Relaxed structures: I4/mmm BaO2(001) on Fm-3m LaP(100)

5 cells of BaO2(001) on 4 of LaP(100), with [2-10] along [011]; the film is strained by +0.9% and +0.9% in the plane and −0.1% along its normal. The learned potential PET-MAD placed the film on the substrate, for up to three pairs of terminations. DFT then relaxed up to 6 Å on each side of the interface, with the rest of the substrate held and the rest of the film rigid, and the same atoms of each slab alone.

The interface (30 Ba, 32 La, 60 O and 32 P atoms), relaxed in r2SCAN+rVV10:
154
Lattice="8.5556 0 0 0 8.5556 0 0 0 56" pbc="T T F"
P 4.277 0.009 6.869
P 8.554 0.009 6.869
La 2.141 2.151 6.92
La 6.419 2.151 6.92
P 4.277 4.287 6.869
P 8.554 4.287 6.869
La 2.141 6.429 6.92
La 6.419 6.429 6.92
P 2.133 2.144 9.832
P 6.411 2.144 9.832
P 2.133 6.421 9.832
P 6.411 6.421 9.832
La 0.003 0.008 9.864
La 4.281 0.008 9.864
La 0.003 4.286 9.864
La 4.281 4.286 9.864
P 0 0 12.844
P 4.278 0 12.844
La 2.139 2.139 12.844
La 6.417 2.139 12.844
P 0 4.278 12.844
P 4.278 4.278 12.844
La 2.139 6.417 12.844
La 6.417 6.417 12.844
La 0 0 15.869
La 4.278 0 15.869
P 2.139 2.139 15.869
P 6.417 2.139 15.869
La 0 4.278 15.869
La 4.278 4.278 15.869
P 2.139 6.417 15.869
P 6.417 6.417 15.869
P 0 0 18.894
P 4.278 0 18.894
La 2.139 2.139 18.894
La 6.417 2.139 18.894
P 0 4.278 18.894
P 4.278 4.278 18.894
La 2.139 6.417 18.894
La 6.417 6.417 18.894
La 0 0 21.919
La 4.278 0 21.919
P 2.139 2.139 21.919
P 6.417 2.139 21.919
La 0 4.278 21.919
La 4.278 4.278 21.919
P 2.139 6.417 21.919
P 6.417 6.417 21.919
La 6.432 2.159 24.916
P 0.029 4.258 24.862
La 2.167 6.44 24.919
P 4.318 0.028 25.02
P 8.541 0.029 25.011
La 2.183 2.123 24.984
P 4.303 4.284 24.974
La 6.424 6.429 24.953
La 0.161 4.243 27.753
P 6.547 6.251 27.845
P 2.118 6.392 27.897
P 2.241 2.17 27.955
La 4.3 4.482 28.063
La 8.502 8.384 28.103
La 4.122 8.53 28.139
P 6.376 2.405 28.592
O 6.357 0.792 28.814
O 7.686 2.883 29.416
O 3.605 0.183 30.433
O 4.587 5.169 30.383
O 8.525 7.745 30.443
Ba 2.296 6.372 31.294
Ba 0.625 1.613 31.444
Ba 7.363 4.664 31.416
Ba 5.988 8.263 31.447
Ba 4.048 2.857 31.474
O 4.831 5.517 31.8
O 3.268 0.319 31.86
O 1.403 3.975 31.914
O 8.429 7.391 31.875
O 6.581 2.18 32.068
O 0.719 1.315 33.979
O 4.023 3.013 33.982
O 7.432 4.857 33.976
O 2.378 6.517 33.971
O 5.797 8.098 33.98
Ba 6.642 2.198 34.647
Ba 1.475 3.938 34.596
Ba 3.238 0.464 34.747
Ba 4.89 5.586 34.74
Ba 8.376 7.35 34.74
O 0.648 1.339 35.45
O 4.07 3.05 35.45
O 7.492 4.761 35.45
O 2.359 6.472 35.45
O 5.781 8.183 35.45
O 3.215 0.483 37.362
O 6.638 2.195 37.362
O 1.504 3.906 37.362
O 4.926 5.617 37.362
O 8.349 7.328 37.362
Ba 0.649 1.34 38.108
Ba 4.071 3.051 38.108
Ba 7.494 4.762 38.108
Ba 2.36 6.473 38.108
Ba 5.782 8.184 38.108
O 3.215 0.483 38.853
O 6.637 2.194 38.853
O 1.504 3.906 38.853
O 4.926 5.617 38.853
O 8.348 7.328 38.853
O 0.649 1.339 40.765
O 4.071 3.05 40.765
O 7.493 4.761 40.765
O 2.36 6.472 40.765
O 5.782 8.184 40.765
Ba 3.216 0.484 41.51
Ba 6.638 2.195 41.51
Ba 1.505 3.906 41.51
Ba 4.927 5.617 41.51
Ba 8.349 7.329 41.51
O 0.648 1.339 42.256
O 4.07 3.05 42.256
O 7.492 4.761 42.256
O 2.359 6.472 42.256
O 5.781 8.183 42.256
O 3.215 0.483 44.168
O 6.638 2.195 44.168
O 1.504 3.906 44.168
O 4.926 5.617 44.168
O 8.349 7.328 44.168
Ba 0.644 1.333 44.903
Ba 4.066 3.045 44.903
Ba 7.489 4.756 44.903
Ba 2.355 6.467 44.903
Ba 5.777 8.178 44.903
O 3.21 0.483 45.647
O 6.632 2.194 45.647
O 1.498 3.905 45.647
O 4.921 5.616 45.647
O 8.343 7.327 45.647
O 0.642 1.332 47.533
O 4.064 3.043 47.533
O 7.486 4.754 47.533
O 2.353 6.465 47.533
O 5.775 8.176 47.533
Ba 3.21 0.469 48.27
Ba 6.632 2.18 48.27
Ba 1.499 3.891 48.27
Ba 4.921 5.602 48.27
Ba 8.343 7.314 48.27
O 0.641 1.327 49.028
O 4.063 3.038 49.028
O 7.485 4.749 49.028
O 2.352 6.46 49.028
O 5.774 8.171 49.028

The strained slab of I4/mmm BaO2(001) alone (30 Ba and 60 O atoms), relaxed in r2SCAN+rVV10:
90
Lattice="8.5556 0 0 0 8.5556 0 0 0 32" pbc="T T F"
O 3.34 0.489 6.769
O 6.763 2.201 6.769
O 1.629 3.912 6.769
O 5.052 5.623 6.769
O 8.474 7.334 6.769
Ba 0.775 1.345 7.541
Ba 4.197 3.056 7.541
Ba 7.619 4.767 7.541
Ba 2.486 6.478 7.541
Ba 5.908 8.189 7.541
O 3.34 0.491 8.259
O 6.763 2.202 8.259
O 1.629 3.913 8.259
O 5.051 5.624 8.259
O 8.473 7.335 8.259
O 0.774 1.35 10.164
O 4.197 3.061 10.164
O 7.619 4.772 10.164
O 2.486 6.483 10.164
O 5.908 8.195 10.165
Ba 3.343 0.493 10.901
Ba 6.765 2.204 10.901
Ba 1.632 3.916 10.901
Ba 5.054 5.627 10.901
Ba 8.476 7.338 10.901
O 0.777 1.351 11.642
O 4.199 3.062 11.642
O 7.621 4.773 11.642
O 2.488 6.484 11.642
O 5.91 8.195 11.642
O 3.344 0.496 13.553
O 6.766 2.207 13.553
O 1.633 3.918 13.553
O 5.055 5.629 13.553
O 8.478 7.34 13.553
Ba 0.778 1.352 14.299
Ba 4.2 3.063 14.299
Ba 7.623 4.774 14.299
Ba 2.489 6.485 14.299
Ba 5.911 8.196 14.299
O 3.344 0.495 15.044
O 6.766 2.207 15.044
O 1.632 3.918 15.044
O 5.055 5.629 15.044
O 8.477 7.34 15.044
O 0.777 1.351 16.956
O 4.2 3.063 16.956
O 7.622 4.774 16.956
O 2.489 6.485 16.956
O 5.911 8.196 16.956
Ba 3.345 0.496 17.702
Ba 6.767 2.207 17.702
Ba 1.634 3.919 17.702
Ba 5.056 5.63 17.702
Ba 8.478 7.341 17.702
O 0.777 1.351 18.448
O 4.199 3.062 18.448
O 7.621 4.773 18.448
O 2.488 6.484 18.448
O 5.91 8.195 18.448
O 3.344 0.496 20.36
O 6.766 2.207 20.36
O 1.633 3.918 20.36
O 5.055 5.629 20.36
O 8.478 7.34 20.36
Ba 0.773 1.346 21.095
Ba 4.195 3.057 21.095
Ba 7.617 4.768 21.095
Ba 2.484 6.479 21.095
Ba 5.906 8.19 21.095
O 3.338 0.495 21.838
O 6.761 2.206 21.838
O 1.627 3.917 21.838
O 5.05 5.629 21.838
O 8.472 7.34 21.838
O 0.771 1.344 23.725
O 4.193 3.055 23.725
O 7.615 4.766 23.725
O 2.482 6.477 23.725
O 5.904 8.188 23.725
Ba 3.339 0.481 24.461
Ba 6.761 2.192 24.461
Ba 1.628 3.904 24.461
Ba 5.05 5.615 24.461
Ba 8.472 7.326 24.461
O 0.77 1.339 25.219
O 4.192 3.05 25.219
O 7.614 4.761 25.219
O 2.481 6.472 25.219
O 5.903 8.184 25.219
